Relaxed point defects in Cu5Al25TeS39 (P1)

Each is one defect in a periodic cell, named by the atoms that it adds and removes. Nearby atoms may have rearranged, and its site needn't be the most stable one. Unless it was free, the lattice is the bulk crystal's, which may come from another functional.

Cu in place of one S atom (Al25Cu6S38Te, charge -2, atomic moments summing to 0.4 μB), loosely relaxed in r2SCAN+rVV10:
70
Lattice="0.0048 -0.0144 -10.3529 -0.0099 -11.7264 -0.0164 -11.7579 -0.0099 0.0055" pbc="T T T"
Cu -4.829 -9.363 -10.279
Cu -2.381 -4.748 -10.314
Al -10.535 -3.624 -10.295
Al -11.742 -0.042 -10.289
Al -1.241 -8.192 -10.183
S -5.282 -1.912 -9.107
S -9.993 -11.155 -9.033
S -6.6 -10.011 -8.99
S -11.203 -7.582 -9.01
S -7.603 -6.496 -9.025
S -4.166 -5.318 -9.001
S -0.524 -4.219 -9.041
S -8.843 -2.919 -9.027
S -1.759 -0.668 -9.017
S -2.986 -8.935 -8.888
Al -8.205 -4.71 -7.9
Al -5.645 -0.06 -7.862
Al -10.525 -9.293 -7.807
Al -3.654 -7.098 -7.801
Al -1.139 -2.507 -7.82
Cu -3.736 -10.573 -7.054
S -2.909 -3.056 -6.571
S -7.511 -0.56 -6.565
S -0.563 -10.003 -6.513
S -8.789 -8.788 -6.523
S -1.803 -6.55 -6.466
S -9.966 -5.313 -6.471
S -6.516 -4.072 -6.461
S -11.092 -1.825 -6.534
S -5.374 -7.541 -6.401
Al -3.893 -0.858 -5.699
Cu -8.081 -10.552 -5.176
Al -4.553 -9.412 -5.214
Al -9.372 -7.132 -5.202
Al -2.362 -4.728 -5.218
Al -10.559 -3.565 -5.162
Al -7.077 -2.228 -5.223
Al -11.584 -0.019 -5.176
Al -1.217 -8.296 -5.117
Al -5.927 -5.808 -5.133
S -9.951 -11.093 -3.89
S -6.296 -9.955 -3.862
S -11.155 -7.67 -3.854
S -4.111 -5.247 -3.855
S -0.578 -4.212 -3.872
S -8.836 -2.897 -3.854
S -5.328 -1.761 -3.913
S -7.677 -6.481 -3.832
Te -1.819 -0.815 -3.822
S -2.888 -8.637 -3.655
Al -9.387 -1.061 -2.552
Al -6.954 -8.309 -2.517
Al -4.736 -3.462 -2.498
Al -2.459 -10.494 -2.41
Al -11.751 -5.957 -2.412
S -8.819 -8.83 -1.386
S -9.949 -5.231 -1.372
S -6.508 -4.198 -1.403
S -5.238 -7.571 -1.318
S -1.788 -6.537 -1.272
S -2.917 -2.953 -1.325
S -11.163 -1.777 -1.265
S -7.622 -0.575 -1.347
S -4.18 -11.151 -1.221
S -0.599 -9.949 -1.203
Al -8.166 -10.54 -0.087
Cu -7.074 -2.413 -0.079
Cu -9.389 -7.047 -0.029
Al -5.887 -5.872 -0.011
Al -3.625 -1.252 -0.041

Cu in place of one S atom (Al25Cu6S38Te, charge -4, atomic moments summing to 0.4 μB), loosely relaxed in r2SCAN+rVV10:
70
Lattice="0.0048 -0.0144 -10.3529 -0.0099 -11.7264 -0.0164 -11.7579 -0.0099 0.0055" pbc="T T T"
Cu -4.717 -9.343 -10.326
Al -1.117 -8.148 -10.25
Cu -2.495 -4.879 -10.336
Al -10.564 -3.648 -10.304
Al -11.733 -0.069 -10.325
Al -6.251 -6.163 -10.072
Cu -8.806 -6.764 -10.023
S -1.841 -0.648 -9.152
S -9.983 -11.092 -9.113
S -0.634 -4.206 -9.115
S -8.867 -2.971 -9.06
S -6.533 -10 -9.042
S -2.826 -8.911 -9.014
S -11.102 -7.554 -9.047
S -4.271 -5.401 -8.976
S -5.26 -1.833 -9.037
Al -3.503 -7.129 -7.893
Cu -7.634 -6.871 -7.874
Al -1.131 -2.43 -7.919
Al -5.988 -0.087 -7.874
Al -10.588 -9.307 -7.816
Al -8.469 -4.744 -7.721
S -11.102 -1.663 -6.878
S -8.768 -8.743 -6.661
S -5.183 -7.857 -6.555
S -6.517 -3.861 -6.625
S -2.908 -3.045 -6.567
S -4.162 -11.246 -6.535
S -1.76 -6.512 -6.48
S -7.68 -0.566 -6.485
S -0.448 -10.079 -6.422
S -10.197 -4.819 -6.184
Al -6.414 -5.988 -5.831
Al -9.167 -6.764 -5.608
Al -3.672 -1.327 -5.257
Cu -8.105 -10.434 -5.216
Al -1.017 -8.275 -5.201
Al -7.078 -2.266 -5.189
Al -4.645 -9.483 -5.118
Al -2.427 -4.797 -5.117
Al -11.299 -0.388 -5.002
Al -10.643 -2.961 -4.779
S -4.337 -5.331 -4.101
S -11.015 -7.554 -4.016
S -2.844 -8.773 -3.871
S -7.63 -6.456 -3.939
S -9.877 -10.908 -3.813
S -6.35 -9.959 -3.816
S -5.324 -1.836 -3.82
S -0.756 -4.194 -3.743
S -8.541 -2.998 -3.674
Te -1.729 -0.826 -3.696
Al -9.431 -1.111 -2.738
Al -6.948 -8.192 -2.54
Al -11.718 -5.96 -2.515
Al -4.854 -3.771 -2.494
Al -2.45 -10.475 -2.407
S -1.767 -6.598 -1.375
S -4.219 -11.147 -1.304
S -0.563 -9.955 -1.262
S -8.741 -8.639 -1.263
S -5.246 -7.532 -1.287
S -9.957 -5.292 -1.321
S -3.077 -3.062 -1.33
S -11.145 -1.79 -1.267
S -7.708 -0.57 -1.343
S -6.553 -4.304 -1.191
Al -8.169 -10.494 -0.148
Al -3.676 -1.267 -0.133
Cu -7.071 -2.39 -0.046

Cu in place of one Te atom (Al25Cu6S39, charge +1), loosely relaxed in r2SCAN+rVV10:
70
Lattice="0.0048 -0.0144 -10.3529 -0.0099 -11.7264 -0.0164 -11.7579 -0.0099 0.0055" pbc="T T T"
Al -11.735 -11.685 -10.361
Al -1.236 -8.137 -10.321
Al -10.593 -3.589 -10.315
Cu -7.015 -2.372 -10.323
S -11.237 -7.611 -9.051
S -0.603 -4.128 -9.052
S -1.76 -0.552 -9.073
S -9.989 -11.165 -9.043
S -6.466 -10.02 -9.005
S -2.914 -8.865 -9.031
S -7.596 -6.485 -9.034
S -4.128 -5.238 -9.05
S -8.894 -2.869 -9.046
S -5.158 -1.862 -9.025
Al -8.226 -4.681 -7.95
Al -3.54 -7.051 -7.935
Al -1.151 -2.37 -7.856
Al -10.602 -9.332 -7.804
Al -5.879 -0.114 -7.836
S -8.841 -8.785 -6.558
S -5.246 -7.675 -6.491
S -1.765 -6.465 -6.504
S -9.991 -5.259 -6.516
S -6.478 -4.128 -6.501
S -2.932 -2.887 -6.475
S -11.199 -1.717 -6.463
S -7.638 -0.64 -6.542
S -4.062 -11.207 -6.422
S -0.625 -10.04 -6.436
Al -9.384 -7.09 -5.258
Cu -8.235 -10.563 -5.206
Al -1.163 -8.235 -5.174
Al -5.91 -5.914 -5.207
Al -2.371 -4.702 -5.222
Al -10.532 -3.503 -5.209
Al -7.055 -2.309 -5.247
Al -4.757 -9.453 -5.124
Al -3.431 -1.176 -4.983
Al -0.069 -0.063 -4.973
S -10.072 -11.084 -3.865
S -2.883 -8.935 -3.856
S -11.171 -7.556 -3.883
S -7.663 -6.483 -3.887
S -4.11 -5.288 -3.895
S -0.617 -4.012 -3.888
S -8.815 -2.897 -3.854
S -6.456 -10 -3.844
S -5.316 -1.789 -3.842
Cu -1.566 -1.44 -3.163
Al -9.37 -1.035 -2.58
Al -2.35 -10.727 -2.525
Al -7.013 -8.28 -2.5
Al -4.73 -3.54 -2.496
Al -0.01 -5.835 -2.448
S -2.835 -2.797 -1.499
S -4.163 -11.153 -1.371
S -5.245 -7.561 -1.368
S -1.836 -6.494 -1.413
S -9.968 -5.187 -1.37
S -11.276 -1.707 -1.399
S -0.578 -9.938 -1.343
S -8.833 -8.817 -1.333
S -6.478 -4.136 -1.334
S -7.638 -0.58 -1.308
Al -8.151 -10.525 -0.056
Cu -2.366 -4.673 -0.093
Al -3.588 -1.152 -0.068
Cu -4.75 -9.359 -0.024
Cu -9.409 -7.007 -0.013
Al -5.877 -5.873 -0.016

Cu in place of one Te atom (Al25Cu6S39, charge -1), loosely relaxed in r2SCAN+rVV10:
70
Lattice="0.0048 -0.0144 -10.3529 -0.0099 -11.7264 -0.0164 -11.7579 -0.0099 0.0055" pbc="T T T"
Al -11.693 -11.689 -10.315
Cu -9.424 -7.047 -10.339
Al -10.547 -3.58 -10.283
Cu -7.025 -2.384 -10.335
Al -1.19 -8.136 -10.246
S -4.141 -5.269 -9.089
S -5.156 -1.805 -9.092
S -1.739 -0.568 -9.06
S -9.952 -11.156 -8.987
S -6.456 -9.995 -9.042
S -2.906 -8.859 -8.999
S -7.589 -6.515 -9.042
S -0.569 -4.123 -9.043
S -8.849 -2.909 -8.998
S -11.209 -7.598 -8.949
Al -3.546 -7.047 -7.92
Al -8.231 -4.737 -7.927
Al -5.899 -0.09 -7.861
Al -1.193 -2.398 -7.82
Al -10.594 -9.349 -7.724
S -3.082 -3.069 -6.72
S -7.675 -0.663 -6.593
S -4.132 -11.241 -6.487
S -8.814 -8.778 -6.515
S -5.23 -7.691 -6.46
S -1.784 -6.449 -6.494
S -10.006 -5.258 -6.488
S -6.504 -4.168 -6.5
S -0.605 -10.041 -6.372
S -11.378 -1.672 -6.313
Al -2.402 -4.642 -5.25
Al -7.161 -2.344 -5.269
Cu -8.206 -10.613 -5.215
Al -1.182 -8.222 -5.181
Al -9.397 -7.088 -5.231
Al -5.901 -5.927 -5.184
Al -10.618 -3.481 -5.198
Al -4.703 -9.509 -5.116
Al -3.516 -1.358 -5.123
Al -0.299 -11.719 -4.668
S -10.023 -11.149 -3.887
S -6.433 -10.015 -3.856
S -2.862 -8.922 -3.852
S -11.178 -7.568 -3.868
S -7.658 -6.5 -3.87
S -4.117 -5.255 -3.891
S -0.648 -4.061 -3.877
S -8.881 -2.935 -3.856
S -5.469 -1.812 -3.917
Cu -1.946 -1.377 -3.393
Al -2.05 -10.776 -2.63
Al -9.354 -1.048 -2.551
Al -6.996 -8.313 -2.507
Al -4.758 -3.468 -2.534
Al -0.023 -5.841 -2.442
S -3.958 -11.108 -1.457
S -2.857 -2.775 -1.513
S -5.238 -7.578 -1.378
S -1.813 -6.502 -1.35
S -8.822 -8.818 -1.335
S -9.978 -5.211 -1.344
S -6.479 -4.143 -1.344
S -11.145 -1.734 -1.265
S -7.602 -0.571 -1.303
S -0.47 -9.868 -1.215
Al -8.151 -10.526 -0.051
Cu -4.689 -9.39 -0.056
Cu -2.351 -4.634 -0.082
Al -3.548 -1.102 -0.112
Al -5.882 -5.889 -0.043

Cu in place of one Te atom (Al25Cu6S39, charge -3), loosely relaxed in r2SCAN+rVV10:
70
Lattice="0.0048 -0.0144 -10.3529 -0.0099 -11.7264 -0.0164 -11.7579 -0.0099 0.0055" pbc="T T T"
Cu -9.431 -7.054 -10.331
Al -10.537 -3.595 -10.323
Cu -6.994 -2.364 -10.344
Cu -4.809 -9.276 -10.219
Al -1.198 -8.112 -10.239
S -10.047 -11.141 -9.087
S -4.155 -5.247 -9.051
S -0.569 -4.181 -9.121
S -1.756 -0.617 -9.11
S -2.912 -8.819 -8.961
S -7.594 -6.51 -9.031
S -8.818 -2.953 -9.049
S -5.173 -1.811 -9.039
S -6.584 -9.982 -8.936
S -11.215 -7.575 -8.936
Al -3.547 -7.022 -7.885
Al -8.252 -4.744 -7.903
Al -1.126 -2.442 -7.883
Al -5.888 -0.079 -7.825
Al -10.624 -9.362 -7.749
S -2.964 -3.024 -6.67
S -11.086 -1.784 -6.68
S -8.82 -8.78 -6.552
S -7.67 -0.669 -6.586
S -4.12 -11.209 -6.483
S -5.245 -7.673 -6.457
S -1.785 -6.499 -6.456
S -9.996 -5.265 -6.457
S -6.512 -4.164 -6.492
S -0.547 -10.11 -6.387
Al -2.379 -4.654 -5.254
Cu -8.125 -10.583 -5.235
Al -1.174 -8.333 -5.174
Al -9.407 -7.115 -5.243
Al -5.901 -5.915 -5.18
Al -10.664 -3.421 -5.218
Al -7.152 -2.335 -5.245
Al -4.664 -9.487 -5.117
Al -3.349 -1.204 -4.933
Al -0.04 -0.3 -4.766
S -9.917 -11.081 -3.919
S -11.161 -7.643 -3.873
S -7.661 -6.513 -3.879
S -4.123 -5.246 -3.903
S -0.632 -4.144 -3.89
S -8.902 -2.921 -3.875
S -5.456 -1.812 -3.919
S -6.39 -9.985 -3.848
S -2.876 -8.918 -3.832
Cu -1.676 -1.128 -3.385
Al -9.376 -1.024 -2.59
Al -2.35 -10.893 -2.475
Al -6.983 -8.304 -2.494
Al -0.014 -5.897 -2.483
Al -4.763 -3.457 -2.537
S -2.902 -2.796 -1.488
S -1.814 -6.492 -1.359
S -9.974 -5.247 -1.376
S -6.494 -4.138 -1.352
S -8.811 -8.815 -1.331
S -5.254 -7.542 -1.336
S -11.138 -1.768 -1.302
S -7.63 -0.569 -1.301
S -4.222 -11 -1.211
S -0.612 -9.809 -1.245
Al -0.057 -11.663 -0.116
Cu -2.414 -4.631 -0.107
Al -3.605 -1.098 -0.127
Al -8.191 -10.543 -0.039
Al -5.893 -5.85 -0.017

Cu in place of one Te atom (Al25Cu6S39, charge -2, atomic moments summing to 0.5 μB), loosely relaxed in r2SCAN+rVV10:
70
Lattice="0.0048 -0.0144 -10.3529 -0.0099 -11.7264 -0.0164 -11.7579 -0.0099 0.0055" pbc="T T T"
Cu -4.763 -9.313 -10.289
Cu -9.425 -7.059 -10.332
Al -10.537 -3.592 -10.304
Cu -7.014 -2.371 -10.336
Al -1.195 -8.129 -10.247
S -4.137 -5.25 -9.084
S -0.567 -4.156 -9.09
S -5.169 -1.805 -9.06
S -1.742 -0.594 -9.079
S -9.993 -11.156 -9.03
S -6.532 -9.98 -8.975
S -2.907 -8.83 -8.973
S -7.58 -6.516 -9.048
S -8.835 -2.932 -9.017
S -11.211 -7.602 -8.945
Al -3.54 -7.022 -7.902
Al -8.228 -4.747 -7.924
Al -1.149 -2.426 -7.852
Al -5.902 -0.082 -7.839
Al -10.615 -9.368 -7.726
S -3.03 -3.05 -6.712
S -7.681 -0.67 -6.59
S -4.129 -11.226 -6.492
S -8.817 -8.792 -6.534
S -5.234 -7.677 -6.459
S -1.782 -6.467 -6.467
S -9.988 -5.287 -6.489
S -6.502 -4.17 -6.499
S -11.216 -1.743 -6.497
S -0.581 -10.084 -6.361
Al -7.16 -2.344 -5.262
Cu -8.182 -10.609 -5.219
Al -1.184 -8.277 -5.172
Al -9.393 -7.116 -5.234
Al -5.893 -5.92 -5.178
Al -2.381 -4.63 -5.247
Al -10.617 -3.489 -5.229
Al -4.684 -9.501 -5.117
Al -3.441 -1.303 -5.063
Al -0.207 -0.166 -4.682
S -9.99 -11.13 -3.898
S -6.419 -10.003 -3.858
S -11.165 -7.614 -3.871
S -7.654 -6.508 -3.872
S -4.111 -5.239 -3.894
S -0.614 -4.109 -3.888
S -8.888 -2.94 -3.868
S -5.465 -1.8 -3.933
S -2.882 -8.905 -3.835
Cu -1.873 -1.238 -3.383
Al -9.359 -1.044 -2.568
Al -2.234 -10.826 -2.548
Al -6.989 -8.314 -2.5
Al -0.006 -5.872 -2.465
Al -4.75 -3.441 -2.546
S -2.866 -2.74 -1.526
S -5.245 -7.556 -1.363
S -1.805 -6.491 -1.354
S -9.964 -5.234 -1.358
S -6.472 -4.127 -1.352
S -4.114 -11.022 -1.294
S -8.82 -8.821 -1.336
S -11.131 -1.75 -1.274
S -7.611 -0.567 -1.302
S -0.551 -9.853 -1.235
Cu -2.377 -4.604 -0.12
Al -3.584 -1.083 -0.11
Al -11.745 -11.674 -0.021
Al -8.169 -10.533 -0.043
Al -5.879 -5.863 -0.04

Cu in place of one Al atom (Al24Cu6S39Te, charge -2), loosely relaxed in r2SCAN+rVV10:
70
Lattice="0.0048 -0.0144 -10.3529 -0.0099 -11.7264 -0.0164 -11.7579 -0.0099 0.0055" pbc="T T T"
Al -11.762 -11.739 -10.335
Cu -4.768 -9.338 -10.284
Al -1.199 -8.126 -10.256
Cu -2.378 -4.761 -10.34
Al -10.528 -3.613 -10.281
Cu -7.007 -2.389 -10.332
S -9.998 -11.122 -9.052
S -0.539 -4.191 -9.054
S -6.573 -9.953 -8.995
S -2.901 -8.839 -8.995
S -11.187 -7.536 -9.032
S -7.592 -6.515 -9.018
S -4.176 -5.275 -9.011
S -8.83 -2.932 -9.007
S -5.227 -1.793 -8.992
S -1.756 -0.628 -9.042
Al -3.563 -7.057 -7.886
Al -8.196 -4.726 -7.896
Al -5.911 -11.741 -7.822
Al -10.522 -9.259 -7.832
Al -1.179 -2.475 -7.825
S -4.138 -11.098 -6.582
S -2.955 -3.024 -6.598
S -11.122 -1.79 -6.553
S -0.53 -9.973 -6.54
S -8.779 -8.777 -6.536
S -5.278 -7.642 -6.463
S -1.777 -6.493 -6.486
S -9.965 -5.298 -6.476
S -6.492 -4.128 -6.465
S -7.665 -0.655 -6.546
Cu -3.748 -1.244 -5.32
Al -11.612 -11.72 -5.174
Cu -8.133 -10.579 -5.209
Al -4.735 -9.488 -5.186
Al -1.163 -8.258 -5.184
Al -9.368 -7.118 -5.22
Al -5.878 -5.882 -5.168
Al -2.388 -4.67 -5.248
Al -10.583 -3.527 -5.191
Al -7.055 -2.287 -5.189
S -9.946 -11.086 -3.874
S -2.929 -8.791 -3.873
S -11.15 -7.654 -3.866
S -7.642 -6.498 -3.863
S -4.11 -5.259 -3.869
S -0.59 -4.191 -3.898
S -8.866 -2.917 -3.859
S -6.39 -9.992 -3.827
S -5.402 -1.781 -3.834
Te -1.736 -0.861 -3.753
Al -9.361 -1.064 -2.555
Al -6.975 -8.293 -2.496
Al -11.749 -5.91 -2.451
Al -4.804 -3.471 -2.493
Al -2.43 -10.543 -2.446
S -8.823 -8.819 -1.364
S -1.805 -6.519 -1.366
S -9.954 -5.215 -1.38
S -4.184 -11.117 -1.251
S -5.237 -7.564 -1.335
S -6.545 -4.179 -1.332
S -2.991 -2.95 -1.302
S -7.615 -0.576 -1.304
S -0.586 -9.909 -1.245
S -11.118 -1.765 -1.241
Al -8.165 -10.532 -0.075
Cu -9.377 -7.016 -0.033
Al -5.889 -5.873 -0.009
Al -3.618 -1.197 -0.044

Al in place of one S atom (Al26Cu5S38Te, charge +1), relaxed in r2SCAN+rVV10:
70
Lattice="0.0048 -0.0144 -10.3529 -0.0099 -11.7264 -0.0164 -11.7579 -0.0099 0.0055" pbc="T T T"
Al -0.006 -11.718 -10.359
Cu -4.715 -9.292 -10.349
Al -1.208 -8.1 -10.255
Al -10.521 -3.625 -10.254
Cu -7.014 -2.504 -10.32
S -9.982 -11.108 -9.082
S -6.548 -9.868 -9.025
S -2.899 -8.827 -8.971
S -11.213 -7.48 -8.973
S -4.153 -5.217 -9.029
S -0.564 -4.162 -9.034
S -8.784 -3.138 -8.969
S -5.246 -1.778 -8.996
S -1.77 -0.577 -9.047
Al -7.3 -7.302 -8.57
Al -10.535 -9.264 -7.873
Al -3.514 -6.984 -7.929
Al -1.135 -2.403 -7.859
Al -8.343 -5.009 -7.802
Al -5.973 -0.029 -7.849
S -4.165 -11.138 -6.559
S -8.735 -8.703 -6.636
S -5.336 -7.582 -6.566
S -2.961 -2.977 -6.563
S -7.708 -0.621 -6.575
S -0.511 -9.948 -6.544
S -1.779 -6.436 -6.48
S -6.552 -4.117 -6.506
S -11.116 -1.771 -6.53
S -10.151 -5.287 -6.37
Cu -8.179 -10.536 -5.267
Al -7.155 -2.316 -5.265
Al -11.548 -11.675 -5.212
Al -4.779 -9.41 -5.189
Al -1.134 -8.21 -5.199
Al -9.396 -7.07 -5.211
Al -5.927 -5.81 -5.186
Al -2.375 -4.683 -5.167
Al -3.712 -1.235 -5.244
Al -10.619 -3.498 -5.113
S -6.426 -10.01 -3.886
S -2.939 -8.763 -3.945
S -7.648 -6.491 -3.877
S -4.135 -5.269 -3.88
S -5.417 -1.831 -3.871
S -9.937 -11.049 -3.845
S -11.14 -7.686 -3.842
S -0.628 -4.131 -3.806
S -8.852 -2.91 -3.823
Te -1.699 -0.787 -3.7
Al -6.891 -8.271 -2.55
Al -9.337 -1.054 -2.531
Al -2.486 -10.424 -2.4
Al -11.739 -5.913 -2.446
Al -4.811 -3.578 -2.398
S -5.032 -7.626 -1.559
S -1.801 -6.51 -1.369
S -9.931 -5.233 -1.362
S -4.225 -11.132 -1.278
S -0.59 -9.88 -1.252
S -8.7 -8.746 -1.295
S -6.527 -4.332 -1.255
S -2.985 -2.925 -1.324
S -7.574 -0.622 -1.274
S -11.105 -1.762 -1.233
Al -8.159 -10.564 -0.104
Cu -9.553 -7.1 -0.071
Al -5.755 -6.152 -0.019
Cu -2.363 -4.719 -0.009
Al -3.622 -1.191 -0.049

Al in place of one S atom (Al26Cu5S38Te, charge +3), loosely relaxed in r2SCAN+rVV10:
70
Lattice="0.0048 -0.0144 -10.3529 -0.0099 -11.7264 -0.0164 -11.7579 -0.0099 0.0055" pbc="T T T"
Cu -4.635 -9.329 -10.282
Al -1.143 -8.112 -10.258
Al -10.559 -3.633 -10.289
Cu -7.032 -2.394 -10.331
Cu -9.081 -6.93 -9.935
S -10 -11.141 -9.071
S -6.565 -9.855 -9.053
S -0.625 -4.181 -9.094
S -1.773 -0.582 -9.053
S -2.844 -8.833 -8.959
S -11.146 -7.511 -8.965
S -8.787 -3.129 -9.027
S -5.265 -1.736 -8.996
S -4.228 -5.181 -8.879
Al -7.488 -7.861 -8.208
Al -8.358 -5.057 -8.026
Al -10.62 -9.322 -7.855
Al -3.509 -7.03 -7.914
Al -1.142 -2.423 -7.886
Al -5.978 -0.017 -7.805
S -4.174 -11.072 -6.574
S -5.4 -7.629 -6.582
S -6.609 -4.228 -6.623
S -2.955 -2.989 -6.58
S -11.112 -1.808 -6.563
S -7.758 -0.611 -6.621
S -0.561 -9.992 -6.509
S -8.804 -8.805 -6.515
S -1.795 -6.463 -6.474
S -10.082 -5.368 -6.473
Al -7.204 -2.367 -5.392
Al -3.684 -1.204 -5.329
Al -11.56 -11.734 -5.206
Cu -8.131 -10.648 -5.153
Al -1.16 -8.233 -5.173
Al -5.94 -5.817 -5.2
Al -2.34 -4.684 -5.176
Al -10.582 -3.554 -5.191
Al -4.8 -9.425 -5.122
Al -9.43 -7.068 -5.147
S -5.463 -1.756 -4.035
S -2.972 -8.738 -3.898
S -7.66 -6.449 -3.862
S -4.153 -5.213 -3.913
S -8.834 -2.95 -3.88
S -9.962 -11.075 -3.834
S -6.45 -9.948 -3.788
S -11.151 -7.711 -3.814
S -0.557 -4.182 -3.837
Te -1.733 -0.817 -3.704
Al -4.803 -3.388 -2.581
Al -9.347 -1.093 -2.561
Al -6.971 -8.19 -2.479
Al -2.489 -10.434 -2.398
Al -11.689 -5.935 -2.399
S -5.131 -7.608 -1.361
S -1.794 -6.518 -1.356
S -6.506 -4.149 -1.39
S -4.252 -11.117 -1.282
S -0.582 -9.89 -1.269
S -3.021 -2.917 -1.34
S -11.119 -1.785 -1.262
S -7.593 -0.562 -1.312
S -8.75 -8.602 -1.16
S -9.886 -5.318 -1.245
Al -5.132 -5.612 -0.479
Al -8.255 -10.531 -0.142
Al -0.021 -11.722 -0.03
Cu -2.519 -4.749 -0.04
Al -3.624 -1.161 -0.043

Al in place of one S atom (Al26Cu5S38Te, charge -1), loosely relaxed in r2SCAN+rVV10:
70
Lattice="0.0048 -0.0144 -10.3529 -0.0099 -11.7264 -0.0164 -11.7579 -0.0099 0.0055" pbc="T T T"
Cu -4.856 -9.347 -10.304
Cu -2.371 -4.771 -10.313
Al -10.52 -3.63 -10.269
Al -0.011 -0.038 -10.289
Al -1.236 -8.186 -10.179
S -6.727 -9.897 -9.105
S -5.328 -1.925 -9.118
S -10.02 -11.154 -9.045
S -11.213 -7.575 -9.001
S -7.608 -6.498 -9.042
S -4.18 -5.292 -9.023
S -0.531 -4.221 -9.036
S -8.842 -2.913 -8.999
S -1.806 -0.669 -9.008
S -3.015 -8.919 -8.9
Al -5.844 -11.708 -8.125
Al -8.197 -4.715 -7.904
Al -10.538 -9.298 -7.815
Al -3.656 -7.056 -7.825
Al -1.136 -2.504 -7.826
Al -3.812 -10.84 -7.005
S -2.905 -3.129 -6.563
S -7.488 -0.534 -6.583
S -0.592 -10.017 -6.496
S -8.807 -8.792 -6.527
S -1.796 -6.563 -6.473
S -9.965 -5.311 -6.484
S -6.494 -4.074 -6.477
S -11.119 -1.817 -6.528
S -5.374 -7.522 -6.43
Al -3.553 -1.145 -5.444
Al -7.048 -2.214 -5.268
Al -11.578 -11.741 -5.169
Cu -8.079 -10.543 -5.197
Al -4.599 -9.317 -5.169
Al -9.37 -7.125 -5.213
Al -2.339 -4.786 -5.175
Al -10.538 -3.565 -5.174
Al -1.174 -8.283 -5.104
Al -5.93 -5.799 -5.133
S -9.924 -11.086 -3.896
S -6.305 -9.961 -3.86
S -0.555 -4.225 -3.869
S -8.804 -2.888 -3.884
S -5.268 -1.784 -3.939
S -11.14 -7.668 -3.846
S -7.68 -6.47 -3.845
S -4.108 -5.279 -3.844
S -2.875 -8.667 -3.684
Te -1.647 -0.883 -3.617
Al -9.38 -1.071 -2.568
Al -6.974 -8.295 -2.53
Al -4.732 -3.495 -2.489
Al -2.474 -10.501 -2.385
Al -11.737 -5.961 -2.392
S -8.879 -8.795 -1.459
S -9.94 -5.22 -1.364
S -6.533 -4.193 -1.43
S -7.623 -0.569 -1.367
S -5.247 -7.557 -1.345
S -1.794 -6.55 -1.281
S -2.932 -2.971 -1.306
S -4.211 -11.153 -1.221
S -0.617 -9.944 -1.186
S -11.124 -1.784 -1.223
Al -8.261 -10.516 -0.177
Cu -7.121 -2.425 -0.102
Cu -9.402 -7.049 -0.035
Al -5.905 -5.865 -0.034
Al -3.668 -1.264 -0.048

Al in place of one S atom (Al26Cu5S38Te, charge -3), relaxed in r2SCAN+rVV10:
70
Lattice="0.0048 -0.0144 -10.3529 -0.0099 -11.7264 -0.0164 -11.7579 -0.0099 0.0055" pbc="T T T"
Cu -4.873 -9.364 -10.273
Al -1.164 -8.128 -10.255
Al -5.895 -5.899 -10.335
Cu -2.395 -4.764 -10.308
Al -10.547 -3.629 -10.265
Al -11.73 -0.031 -10.344
S -9.998 -11.143 -9.064
S -1.747 -0.665 -9.112
S -6.642 -9.988 -8.989
S -2.933 -8.818 -9.041
S -11.178 -7.554 -8.998
S -7.611 -6.512 -9.002
S -4.181 -5.305 -8.98
S -0.565 -4.179 -9.021
S -8.853 -2.94 -9.004
S -5.316 -1.817 -9.014
Al -8.198 -4.72 -7.881
Al -10.453 -9.276 -7.818
Al -3.656 -7.096 -7.802
Al -1.214 -2.46 -7.796
Al -5.712 -11.676 -7.675
Al -3.391 -10.752 -7.223
S -7.67 -0.651 -6.568
S -0.455 -9.965 -6.511
S -8.732 -8.777 -6.516
S -1.808 -6.551 -6.469
S -9.975 -5.312 -6.477
S -2.953 -3.021 -6.515
S -11.144 -1.798 -6.54
S -5.319 -7.653 -6.398
S -6.508 -4.12 -6.448
Al -3.833 -0.706 -5.511
Al -4.664 -9.805 -5.307
Cu -8.102 -10.615 -5.177
Al -9.371 -7.135 -5.209
Al -5.903 -5.901 -5.169
Al -2.394 -4.729 -5.227
Al -10.578 -3.545 -5.194
Al -7.085 -2.26 -5.216
Al -1.24 -8.31 -5.12
Al -11.634 -0.02 -5.139
S -9.973 -11.106 -3.873
S -11.161 -7.667 -3.869
S -4.121 -5.292 -3.852
S -0.585 -4.207 -3.901
S -8.862 -2.93 -3.86
S -5.373 -1.833 -3.864
S -6.395 -9.969 -3.817
S -7.679 -6.47 -3.843
S -2.932 -8.748 -3.739
Te -1.743 -0.892 -3.66
Al -9.364 -1.081 -2.568
Al -6.993 -8.295 -2.514
Al -11.738 -5.93 -2.457
Al -4.806 -3.522 -2.485
Al -2.449 -10.503 -2.412
S -8.85 -8.821 -1.379
S -9.963 -5.228 -1.358
S -5.269 -7.565 -1.316
S -1.777 -6.5 -1.332
S -6.56 -4.214 -1.34
S -3.014 -2.973 -1.287
S -11.105 -1.797 -1.251
S -7.621 -0.593 -1.334
S -4.193 -11.128 -1.227
S -0.574 -9.914 -1.231
Al -8.166 -10.541 -0.101
Cu -9.379 -7.041 -0.023
Cu -7.051 -2.399 -0.016
Al -3.707 -1.234 -0.029
